Relaxed surfaces of Sr4PtO6 (R-3c)

Miller indices refer to the conventional cell with roughly a = 9.7 Å, c = 11.9 Å. A slab's termination, or an adsorbate's site, needn't be the most stable one. Unless it was free, the lattice is the bulk crystal's, which may come from another functional.

A (11-20) slab (36 O, 6 Pt and 24 Sr atoms), relaxed in r2SCAN:
66
Lattice="6.8884 0 0 -0.0212 9.7342 0 0 0 28.7365" pbc="T T F"
O 0.497 5.949 7.849
O 2.916 8.653 7.849
Sr 1.006 0.666 7.912
Sr 2.428 4.201 7.912
Sr 5.15 7.301 8.314
O 2.996 1.813 8.544
O 0.438 3.054 8.544
O 4.769 4.871 8.86
O 5.532 9.73 8.86
Sr 5.161 2.434 9.326
Sr 1.706 7.301 9.437
Pt 3.523 0.007 9.47
Pt 6.799 4.86 9.47
O 1.862 4.921 10.15
O 1.55 9.68 10.15
O 6.436 6.613 10.487
O 3.865 7.989 10.487
Sr 1.717 2.434 10.865
O 4.04 1.12 11.151
O 6.282 3.747 11.151
Sr 4.237 5.479 11.301
Sr 6.063 9.122 11.301
Sr 0.781 5.513 12.567
Sr 2.632 9.089 12.567
O 0.527 1.105 12.709
O 2.907 3.762 12.709
Sr 5.161 2.434 13.031
O 3.028 6.602 13.317
O 0.384 7.999 13.317
O 5.398 4.935 13.732
O 4.903 9.666 13.732
Sr 5.15 7.301 14.338
Pt 0 0 14.368
Sr 1.717 2.434 14.399
Pt 3.434 4.867 14.368
O 1.964 0.068 15.005
O 1.47 4.799 15.005
O 6.483 1.735 15.419
O 3.839 3.132 15.419
Sr 1.706 7.301 15.706
O 3.96 5.972 16.028
O 6.34 8.629 16.028
Sr 4.235 0.645 16.17
Sr 6.087 4.222 16.17
Sr 0.804 0.612 17.436
Sr 2.63 4.255 17.436
O 0.585 5.987 17.585
O 2.828 8.614 17.585
Sr 5.15 7.301 17.872
O 3.002 1.745 18.249
O 0.432 3.122 18.249
O 5.317 0.054 18.587
O 5.005 4.813 18.587
Sr 5.161 2.434 19.299
Pt 0.068 4.875 19.266
Pt 3.345 9.727 19.266
Sr 1.706 7.301 19.411
O 1.335 0.004 19.877
O 2.099 4.863 19.877
O 6.429 6.68 20.192
O 3.872 7.921 20.192
Sr 1.717 2.434 20.422
Sr 4.439 5.533 20.824
Sr 5.861 9.068 20.824
O 3.952 1.082 20.888
O 6.37 3.785 20.888

A (01-12) slab (36 O, 6 Pt and 24 Sr atoms), relaxed in r2SCAN with the first 26 atoms held:
66
Lattice="6.8884 0 0 0 9.7492 0 0 0 30.0012" pbc="T T F"
Sr 5.15 0 12.567
Sr 1.706 4.875 12.567
Sr 5.15 6.162 12.567
Sr 1.706 8.462 12.567
O 0.382 1.035 13.259
O 3.826 3.839 13.259
O 2.924 6.547 13.895
O 6.368 8.077 13.895
Sr 2.612 1.794 14.358
Sr 6.056 3.081 14.358
O 4.903 0.637 14.929
O 1.459 4.237 14.929
Pt 6.867 0 15.001
Pt 3.423 4.875 15.001
O 5.387 5.512 15.073
O 1.943 9.112 15.073
Sr 0.79 6.668 15.643
Sr 4.234 7.956 15.643
O 0.477 1.673 16.106
O 3.922 3.202 16.106
O 3.02 5.91 16.743
O 6.464 8.714 16.743
Sr 1.696 0 17.434
Sr 5.14 1.287 17.434
Sr 1.696 3.587 17.434
Sr 5.14 4.875 17.434
Sr 5.568 4.888 7.603
Sr 2.123 9.736 7.603
O 0.451 6.124 8.35
O 3.895 8.5 8.35
O 2.951 1.552 8.965
O 6.395 3.323 8.965
Sr 2.618 6.638 9.587
Sr 6.062 7.986 9.587
O 4.954 5.543 9.798
O 1.51 9.08 9.798
Pt 0.047 4.945 10.075
Pt 3.492 9.678 10.075
O 5.423 0.593 10.263
O 1.979 4.282 10.263
Sr 0.816 1.846 10.53
Sr 4.26 3.029 10.53
O 0.511 6.598 11.261
O 3.955 8.026 11.261
O 3.009 0.985 11.761
O 6.453 3.89 11.761
O 0.388 5.914 18.139
O 3.832 8.709 18.139
O 2.91 1.636 18.755
O 6.355 3.239 18.755
Sr 2.558 6.581 19.217
Sr 6.002 8.043 19.217
O 4.838 5.542 19.742
O 1.394 9.082 19.742
Pt 6.816 4.893 19.901
Pt 3.371 9.731 19.901
O 5.298 0.663 19.981
O 1.854 4.212 19.981
Sr 0.62 1.965 20.53
Sr 4.064 2.91 20.53
O 0.363 6.613 21.051
O 3.808 8.011 21.051
O 2.702 0.992 21.564
O 6.146 3.883 21.564
Sr 5.15 6.112 21.961
Sr 1.706 8.511 21.961

A (10-11) slab (24 O, 4 Pt and 16 Sr atoms), relaxed in r2SCAN with the first 15 atoms held:
44
Lattice="6.8884 0 0 -0.0106 6.8884 0 0 0 28.5095" pbc="T T F"
Pt 6.857 6.867 11.957
O 6.358 4.902 12.356
O 1.932 6.467 12.458
Sr 5.14 2.609 12.769
O 2.914 3.82 13.437
Sr 1.696 1.698 13.679
Sr 4.224 6.052 13.679
O 6.464 0.477 13.921
Sr 0.779 5.141 14.588
O 3.816 1.454 14.9
O 5.377 3.919 15.002
Pt 3.412 3.418 15.401
O 1.448 2.916 15.8
O 3.009 5.381 15.902
Sr 6.045 1.694 16.214
Sr 0.834 4.817 7.994
O 4.08 1.416 8.223
O 5.544 3.841 8.349
Pt 3.583 3.244 8.667
O 1.614 2.731 8.87
O 2.877 5.19 9.157
Sr 6.22 1.725 9.346
O 0.344 6.343 9.956
Sr 2.608 0.702 10.114
Sr 5.04 5.27 10.2
O 3.878 3.098 10.6
Sr 1.676 4.21 11.229
O 4.909 0.43 11.5
O 0.478 1.946 11.578
O 0.397 6.356 16.981
Sr 5.146 5.166 17.065
Sr 2.557 0.827 17.166
O 3.926 3.035 17.331
Sr 1.641 4.272 18.191
O 4.833 0.351 18.309
O 0.439 1.973 18.52
Pt 6.772 0.023 18.933
O 6.156 4.939 19.303
Sr 5.03 2.617 19.47
O 1.889 6.683 19.483
O 3.002 3.621 20.273
Sr 4.12 5.907 20.366
Sr 1.42 1.836 20.735
O 6.096 0.711 20.76

A (02-21) slab (72 O, 12 Pt and 48 Sr atoms), relaxed in r2SCAN:
132
Lattice="9.7342 0 0 -0.0301 16.8774 0 0 0 27.4493" pbc="T T F"
O 1.556 2.006 7.586
Sr 9.378 3.815 7.554
Sr 4.566 11.472 7.945
Pt 0.246 0.819 8.114
O 1.343 5.265 8.132
O 7.995 0.983 8.335
O 6.175 13.366 8.263
O 8.143 5.596 8.546
Sr 2.698 7.32 8.463
O 2.868 9.841 8.5
Sr 7.455 15.361 8.458
O 3.33 13.803 8.697
Sr 5.599 1.506 8.916
O 6.2 10.012 8.957
Sr 0.613 10.116 9
O 0.315 7.746 9.241
O 5.202 16.042 9.164
O 9.643 16.107 9.265
Sr 2.446 3.608 9.638
O 4.715 7.234 9.633
Sr 7.136 7.86 9.559
Sr 2.604 16.046 9.625
Pt 0.1 5.799 9.677
Pt 5.007 14.082 9.761
O 4.886 3.783 9.875
Sr 7.291 11.876 9.934
O 9.634 3.738 10.129
O 0.005 12.431 10.146
Sr 7.183 4.393 10.441
O 4.822 12.171 10.466
O 3.745 1.325 10.573
Sr 4.269 9.514 10.638
Sr 2.406 12.656 10.598
O 1.793 5.961 10.791
O 8.7 9.861 10.837
O 6.75 14.407 10.817
Sr 8.939 1.156 10.871
O 6.623 1.904 11.08
O 8.622 6.221 11.276
O 1.711 10.382 11.257
O 3.778 14.671 11.349
Pt 4.843 2.757 11.637
Sr 4.176 6.041 11.605
Sr 9.06 14.419 11.739
Sr 0.656 8.078 11.792
Sr 5.552 16.451 11.831
Pt 0.007 11.283 11.861
O 1.03 16.283 12.04
O 5.982 7.883 12.12
O 3.09 3.671 12.196
O 7.981 12.189 12.511
Sr 2.439 1.347 12.633
O 5.934 4.18 12.642
Sr 0.602 4.53 12.619
O 3.151 8.224 12.644
O 7.942 16.65 12.721
Sr 7.319 9.814 12.789
O 1.147 12.695 12.829
Sr 5.522 12.945 12.833
O 0.093 1.974 13.085
O 4.967 10.422 13.134
O 4.786 1.62 13.382
O 9.697 10.086 13.521
Sr 7.255 6.259 13.634
Sr 2.451 14.682 13.644
Pt 0.015 0.009 13.725
Pt 4.867 8.447 13.725
Sr 7.283 2.213 13.805
Sr 2.479 10.635 13.815
O 0.037 6.809 13.928
O 4.948 15.274 14.067
O 4.767 6.472 14.315
O 9.641 14.921 14.364
Sr 4.213 3.95 14.616
O 8.587 4.2 14.62
O 1.792 0.244 14.728
Sr 2.415 7.08 14.66
O 6.583 8.671 14.806
Sr 9.132 12.365 14.831
O 3.8 12.715 14.808
Sr 7.295 15.548 14.816
O 1.753 4.705 14.938
O 3.752 9.012 15.329
O 6.645 13.224 15.253
O 8.704 0.612 15.409
Sr 4.182 0.444 15.618
Pt -0.007 5.612 15.588
Sr 0.674 2.476 15.711
Sr 9.078 8.817 15.658
Sr 5.558 10.854 15.845
Pt 4.891 14.138 15.813
O 5.956 2.224 16.1
O 8.023 6.513 16.192
O 1.112 10.674 16.173
O 3.111 14.991 16.37
O 2.984 2.488 16.632
O 1.035 7.034 16.612
Sr 0.796 15.739 16.578
O 7.941 10.934 16.658
Sr 5.465 7.381 16.811
Sr 7.328 4.239 16.851
O 5.989 15.57 16.876
O 4.912 4.724 16.983
Sr 2.551 12.502 17.008
O -0.005 4.463 17.303
O 0.1 13.157 17.32
Sr 2.443 5.018 17.515
O 4.848 13.112 17.574
Pt 4.727 2.813 17.688
Sr 7.13 0.849 17.825
O 5.019 9.661 17.816
Pt 9.634 11.096 17.772
Sr 7.288 13.287 17.811
Sr 2.598 9.035 17.89
O 0.091 0.788 18.185
O 9.419 9.149 18.208
O 4.532 0.853 18.285
Sr 9.121 6.778 18.449
O 3.534 6.883 18.492
Sr 4.135 15.388 18.533
O 6.404 3.092 18.753
O 6.866 7.054 18.949
O 1.591 11.299 18.903
Sr 2.279 1.534 18.991
Sr 7.036 9.575 18.986
O 1.739 15.912 19.114
O 3.559 3.529 19.186
O 8.391 11.63 19.317
Pt 9.488 16.076 19.335
Sr 5.168 5.423 19.504
Sr 0.357 13.079 19.895
O 8.178 14.889 19.863

A (01-12) slab (36 O, 6 Pt and 24 Sr atoms), relaxed in r2SCAN:
66
Lattice="6.8884 0 0 0 9.7492 0 0 0 30.0012" pbc="T T F"
Sr 5.46 0.287 7.612
Sr 4.993 6.039 7.948
O 0.433 1.253 8.409
O 4.135 3.761 8.422
O 6.184 8.169 8.777
O 3.045 6.484 9.02
Sr 2.607 1.908 9.545
Sr 6.18 3.111 9.711
O 4.923 0.697 9.857
Pt 0 0.015 10.046
O 1.56 4.179 10.071
Pt 3.491 4.826 10.113
O 5.47 5.536 10.176
O 1.941 9.151 10.231
Sr 0.926 6.712 10.381
Sr 4.193 8.041 10.686
O 0.491 1.59 11.26
O 3.992 3.193 11.31
O 6.433 8.672 11.721
O 3.015 5.916 11.809
Sr 5.195 4.988 12.541
Sr 5.11 1.29 12.568
Sr 1.748 3.645 12.591
Sr 1.645 9.666 12.585
O 0.414 5.961 13.304
O 3.826 8.721 13.255
O 6.373 3.234 13.834
O 2.875 1.65 13.885
Sr 2.599 6.667 14.363
Sr 6.037 7.936 14.384
O 4.891 5.516 14.911
Pt 3.412 0 15.001
O 5.375 0.661 15.031
Pt 6.857 4.875 15.001
O 1.45 9.088 14.97
O 1.933 4.233 15.09
Sr 0.788 1.813 15.617
Sr 4.225 3.082 15.638
O 3.95 8.099 16.116
O 0.451 6.515 16.167
O 2.998 1.028 16.747
O 6.411 3.788 16.697
Sr 5.18 0.083 17.416
Sr 5.076 6.105 17.41
Sr 1.715 8.459 17.433
Sr 1.63 4.761 17.46
O 3.81 3.833 18.192
O 0.392 1.078 18.28
O 2.832 6.556 18.691
O 6.334 8.159 18.742
Sr 2.631 1.708 19.315
Sr 5.899 3.037 19.621
O 4.883 0.598 19.771
O 1.354 4.213 19.826
Pt 3.333 4.923 19.888
O 5.265 5.57 19.93
Pt 6.825 9.734 19.956
O 1.902 9.052 20.144
Sr 0.645 6.638 20.29
Sr 4.218 7.841 20.456
O 3.78 3.265 20.981
O 0.641 1.58 21.224
O 2.69 5.988 21.579
O 6.392 8.496 21.593
Sr 1.832 3.711 22.053
Sr 1.365 9.462 22.389

A (12-32) slab (48 O, 8 Pt and 32 Sr atoms), relaxed in r2SCAN:
88
Lattice="9.7342 0 0 -0.015 11.9372 0 0 0 26.6516" pbc="T T F"
Sr 7.305 3.286 7.41
O 9.468 2.493 7.947
O 8.42 5.31 7.955
O 5.384 2.227 8.176
O 1.615 4.717 8.192
Sr 0.414 6.932 8.18
Sr 2.096 2.116 8.285
O 0.926 11.742 8.679
Sr 5.703 0.028 8.802
O 7.935 10.957 8.878
Pt 9.635 4.112 9.136
Pt 9.631 10.021 9.153
O 1.706 8.807 9.34
O 8.593 8.308 9.629
Sr 4.112 8.031 9.754
Sr 8.999 1.11 10.012
O 7.892 3.471 10.019
O 4.858 5.588 9.974
Sr 7.335 6.096 9.994
Sr 2.412 10.979 10.341
O 1.096 2.956 10.387
Sr 2.497 4.987 10.403
O 3.76 1.097 10.469
O 0.115 5.727 10.451
O 4.753 10.278 10.502
Sr 5.524 3.014 10.589
O 6.59 0.6 10.946
O 0.092 10.38 11.07
Sr 7.229 9.83 11.175
O 5.895 7.723 11.506
Sr 0.632 7.881 11.612
O 3.088 7.077 11.701
Pt 4.817 11.916 11.834
Pt 4.845 6.019 11.99
Sr 9.088 4.047 12.321
O 6.59 4.962 12.251
Sr 2.433 2.071 12.502
O 3.748 4.336 12.451
O 9.68 1.381 12.66
O 3.069 11.298 12.727
O 4.914 1.591 13.085
Sr 4.15 8.959 13.138
Sr 7.301 0.941 13.206
O 5.903 10.825 13.231
Sr 7.255 7.003 13.445
O 8.638 9.056 13.42
Sr 0.657 10.922 13.514
O 9.642 6.353 13.567
O 1.738 8.583 13.925
O 4.876 6.563 13.992
Sr 2.389 5.873 14.15
O 1.074 3.608 14.201
Sr 5.468 3.897 14.331
O 7.966 2.982 14.4
Pt 9.712 1.925 14.661
Pt -0.01 7.965 14.817
Sr 4.19 0.063 15.04
O 1.734 0.867 14.951
O 8.661 0.221 15.146
Sr 7.312 10.051 15.477
O 4.715 9.501 15.582
O 7.966 7.343 15.705
Sr 9.032 4.93 16.062
O 0.054 9.603 16.149
O 4.707 2.217 16.2
Sr 2.325 2.957 16.249
O 1.062 6.847 16.183
O 3.726 4.988 16.265
Sr 2.395 8.902 16.311
O 6.664 4.473 16.633
Sr 5.557 6.834 16.64
Sr 7.221 1.848 16.658
O 9.699 2.356 16.678
Sr 0.695 11.85 16.898
O 5.948 11.573 17.023
O 3.101 11.074 17.312
Pt 4.922 3.831 17.515
Pt 4.911 9.86 17.498
Sr 8.853 7.916 17.849
O 6.606 8.924 17.774
O 3.881 8.139 17.972
Sr 2.726 5.828 18.367
Sr 4.408 1.012 18.471
O 3.207 3.227 18.459
O 9.172 5.717 18.476
O 6.136 2.634 18.696
O 5.088 5.451 18.704
Sr 7.251 4.658 19.242

A (22-43) slab (60 O, 10 Pt and 40 Sr atoms), relaxed in r2SCAN with the first 44 atoms held:
110
Lattice="9.7342 0 0 4.8521 16.165 0 0 0 26.4329" pbc="T T F"
Pt 9.704 14.69 11.335
O 4.769 8.867 11.907
Sr 12.141 9.547 11.854
Sr 9.063 11.557 11.913
O 5.949 6.13 12.114
O 7.961 13.924 12.138
O 3.732 11.58 12.246
Sr 2.415 0.424 12.345
O 3.102 5.51 12.294
Sr 10.353 6.372 12.345
O 9.779 9.074 12.345
Sr 9.071 2.434 12.403
Pt 4.845 4.403 12.374
Sr 7.274 8.382 12.403
O 14.496 15.898 12.402
O 6.587 3.296 12.454
O 10.809 13.391 12.501
O 3.74 2.676 12.633
O 6.58 11.047 12.61
Sr 5.478 13.414 12.835
O 9.772 16.104 12.841
Sr 12.134 15.424 12.893
Pt 4.837 10.281 13.412
Sr 7.274 5.137 13.932
O 9.637 4.457 13.984
Sr 4.196 7.147 13.99
O 1.082 1.72 14.192
O 3.094 9.514 14.215
O 8.599 7.17 14.323
O 7.969 1.1 14.371
Sr 5.485 1.962 14.422
O 4.912 4.664 14.422
Sr 12.134 12.179 14.422
Sr 2.407 3.972 14.48
O 9.629 11.488 14.48
Sr 9.056 14.189 14.48
O 6.572 15.051 14.531
Pt 14.564 16.158 14.451
O 5.942 8.981 14.578
O 11.447 6.637 14.687
O 13.459 14.431 14.71
Sr 10.345 9.004 14.912
O 4.905 11.694 14.918
Sr 7.267 11.014 14.97
Sr 7.275 2.517 7.461
O 9.452 1.663 7.82
O 5.387 1.298 8.028
Sr 2.059 1.198 8.091
O 5.819 15.037 8.138
O 9.669 8.709 8.166
O 12.79 14.199 8.236
O 8.41 4.498 8.267
Sr 10.563 15.212 8.329
O 1.627 3.791 8.441
Sr 12.448 9.441 8.351
O 6.642 12.146 8.434
Pt 4.81 13.244 8.359
Sr 7.234 8.114 8.528
Sr 8.923 11.305 8.467
O 3.741 11.509 8.607
Sr 10.223 5.987 8.729
O 4.926 8.471 8.845
Pt 9.627 3.07 9.252
Sr 13.827 16.081 9.644
Sr 7.256 14.079 9.744
O 9.601 13.265 9.781
O 7.879 2.288 10.003
O 10.812 10.547 10.028
O 7.967 9.863 10.142
O 11.515 7.737 10.211
Pt 9.722 8.82 10.217
Sr 5.512 10.735 10.188
O 8.635 16.023 10.184
O 1.036 1.701 10.308
O 4.851 4.27 10.331
Sr 12.13 12.792 10.279
O 4.906 13.454 10.298
O 8.531 7.139 10.383
Sr 7.332 4.754 10.454
Sr 4.216 6.842 10.478
Sr 5.509 1.694 10.57
O 11.45 15.451 10.559
Sr 2.489 3.67 10.69
O 9.851 4.456 10.813
Pt 9.704 5.859 15.474
O 4.751 0.08 15.906
Sr 8.955 2.827 16.115
Sr 2.299 0.917 16.285
O 7.858 5.2 16.267
O 10.813 13.438 16.26
Sr 5.593 13.815 16.279
O 3.919 2.697 16.394
Sr 3.993 9.609 16.378
Pt 9.772 11.673 16.431
O 7.986 12.885 16.449
O 9.732 0.136 16.506
O 10.804 4.488 16.525
Sr 7.54 7.775 16.518
O 11.493 10.679 16.509
Sr 12.178 15.786 16.478
O 8.658 9.962 16.563
O 4.466 7.17 16.717
O 6.626 2.264 16.78
Sr 5.502 4.514 16.792
O 9.857 7.321 16.859
Sr 2.209 6.401 17.285
Pt 4.996 1.226 17.477
Sr 9.359 14.392 18.104
O 3.401 0.242 18.247
O 10.947 16.103 18.489

A (22-43) slab (60 O, 10 Pt and 40 Sr atoms), relaxed in r2SCAN with the first 40 atoms held:
110
Lattice="9.7342 0 0 4.8521 16.165 0 0 0 25.2668" pbc="T T F"
Sr 5.493 1.659 10.757
Sr 2.415 3.669 10.816
O 9.787 4.349 10.763
Pt 9.704 14.69 11.335
O 4.769 8.867 11.907
Sr 12.141 9.547 11.854
Sr 9.063 11.557 11.913
O 5.949 6.13 12.114
O 7.961 13.924 12.138
O 3.732 11.58 12.246
Sr 2.415 0.424 12.345
O 3.102 5.51 12.294
Sr 10.353 6.372 12.345
O 9.779 9.074 12.345
Sr 9.071 2.434 12.403
Pt 4.845 4.403 12.374
Sr 7.274 8.382 12.403
O 14.496 15.898 12.402
O 6.587 3.296 12.454
O 10.809 13.391 12.501
O 3.74 2.676 12.633
O 6.58 11.047 12.61
Sr 5.478 13.414 12.835
O 9.772 16.104 12.841
Sr 12.134 15.424 12.893
Pt 4.837 10.281 13.412
Sr 7.274 5.137 13.932
O 9.637 4.457 13.984
Sr 4.196 7.147 13.99
O 1.082 1.72 14.192
O 3.094 9.514 14.215
O 8.599 7.17 14.323
O 7.969 1.1 14.371
Sr 5.485 1.962 14.422
O 4.912 4.664 14.422
Sr 12.134 12.179 14.422
Sr 2.407 3.972 14.48
O 9.629 11.488 14.48
Sr 9.056 14.189 14.48
Pt 14.564 16.158 14.451
Sr 7.396 2.467 7.493
O 9.599 1.535 7.855
Sr 4.149 4.566 7.902
O 5.239 1.503 7.991
O 2.909 6.526 8.104
Sr 2.265 1.056 8.247
O 8.752 4.272 8.181
O 9.615 8.669 8.226
O 5.854 14.985 8.167
Sr 2.705 8.986 8.253
Pt 4.796 13.241 8.34
O 12.796 14.25 8.255
O 6.063 5.822 8.443
Sr 7.079 7.912 8.436
O 6.573 12.177 8.377
Sr 10.572 15.314 8.363
O 1.853 3.529 8.486
Sr 8.929 11.152 8.451
O 3.756 11.578 8.513
Sr 10.399 6.073 8.668
O 4.946 8.776 8.981
Pt 9.755 2.94 9.249
Sr 13.885 16.03 9.73
O 9.634 13.309 9.752
Sr 7.281 13.993 9.756
O 7.947 2.236 9.945
O 10.773 10.565 10.053
O 8.64 16.003 10.147
Sr 7.298 4.847 10.242
O 7.943 9.909 10.192
Sr 5.511 10.706 10.178
Sr 12.098 12.725 10.234
Sr 4.288 6.849 10.258
Pt 9.677 8.825 10.27
O 4.875 13.512 10.277
O 1.095 1.602 10.438
O 4.757 4.108 10.363
O 11.408 7.735 10.393
O 8.548 7.141 10.483
O 11.447 15.478 10.579
O 5.878 8.953 14.647
O 6.616 15.135 14.564
O 13.512 14.401 14.702
O 11.455 6.521 14.855
Sr 10.387 8.935 15.033
Sr 7.258 10.959 14.99
O 4.91 11.675 15.024
Pt 9.659 5.804 15.517
O 4.819 0.283 16.104
O 10.842 13.453 16.128
Sr 2.423 0.865 16.239
Sr 8.969 2.729 16.245
O 7.775 5.142 16.276
O 7.958 12.852 16.297
Sr 5.685 13.744 16.266
Sr 3.962 9.658 16.383
Pt 9.755 11.747 16.398
O 0.044 0.115 16.516
O 3.963 2.745 16.456
Sr 7.535 7.822 16.512
O 11.497 10.732 16.509
Sr 12.086 15.48 16.514
O 10.745 4.41 16.573
O 8.689 9.992 16.594
Sr 5.378 4.836 16.77
O 4.423 7.098 16.791
O 9.789 7.249 16.933
Pt 5.588 1.749 17.259
Sr 2.136 6.346 17.361
O 7.261 1.732 18.029
